Ti2Mo2Ru (I4/mmm)

The starting structure is a guess, made by putting other elements into another crystal's structure, and relaxing or resizing it with learned potentials.

The geometry is from r2SCAN (VASP, 450 eV cutoff) under symmetry constraints. Single-point runs followed with the hybrid HSE06 (VASP). Values from PBEsol (VASP) and the machine-learned potential MACE-MPA-0 follow a separate relaxation.

Computing times, on virtual CPUs of a shared Intel Xeon server
Method | k-points | One run
r2SCAN (VASP) | 13×13×13 | 3.9 min on 2 CPUs
PBEsol (VASP) | 13×13×13 | 3 min on 1 CPU
mBEEF (VASP) | 13×13×13 | 2 min on 16 CPUs
TPSS (VASP) | 13×13×13 | 3.6 min on 2 CPUs
HSE06 (VASP) | 10×10×10 | 30 min on 16 CPUs
MACE-MPA-0 | n/a | under 1 s on 1 CPU
One run is the wall time to compute the 5-atom cell from scratch, at fixed geometry with those k-points, plus any analysis of its bands, orbitals and charges, which differs between methods. HSE06 (VASP) takes its exact exchange from every second k-point along each axis.

HSE06 tends to make a metal's bands too wide and its moments too large, so a GGA is often nearer to measurement. The density of states is a broadened average over interpolated bands, and can be 20% or more from the value at the Fermi level itself. The k-mesh alone can make changes of about 3% in the density of states, so its trend here is hardly resolved.

The crystal is tetragonal (I4/mmm). Its primitive cell in extended XYZ format, in Å:
5
Lattice="0 0 3.1124 -3.1124 0 0 1.5562 -7.8532 1.5562" pbc="T T T"
Ti -1.556 -1.515 1.556
Ti 0 -6.338 3.112
Mo -1.556 -4.665 1.556
Mo 0 -3.188 3.112
Ru 0 0 0

At 0 K, PBEsol finds no imaginary vibration at the zone centre.

Property | Method and value
Formation energy (eV/atom) | r2SCAN gives −0.458, PBEsol gives −0.427, MACE-MPA-0 gives −0.411
Volume per atom (Å³) | r2SCAN gives 15.22, PBEsol gives 14.82, MACE-MPA-0 gives 15.49
Bulk modulus (GPa) | PBEsol gives 222, MACE-MPA-0 gives 225
Density of states at E_F (states/eV per atom) | r2SCAN gives 0.48, HSE06 gives 0.37, PBEsol gives 0.48
Shear modulus (GPa) | PBEsol gives 111, MACE-MPA-0 gives 85
Debye temperature from elasticity (K) | PBEsol gives 482, MACE-MPA-0 gives 427

It has no band gap in r2SCAN, and the states at the Fermi level are mainly Mo d and Ti d. It has none in HSE06 either.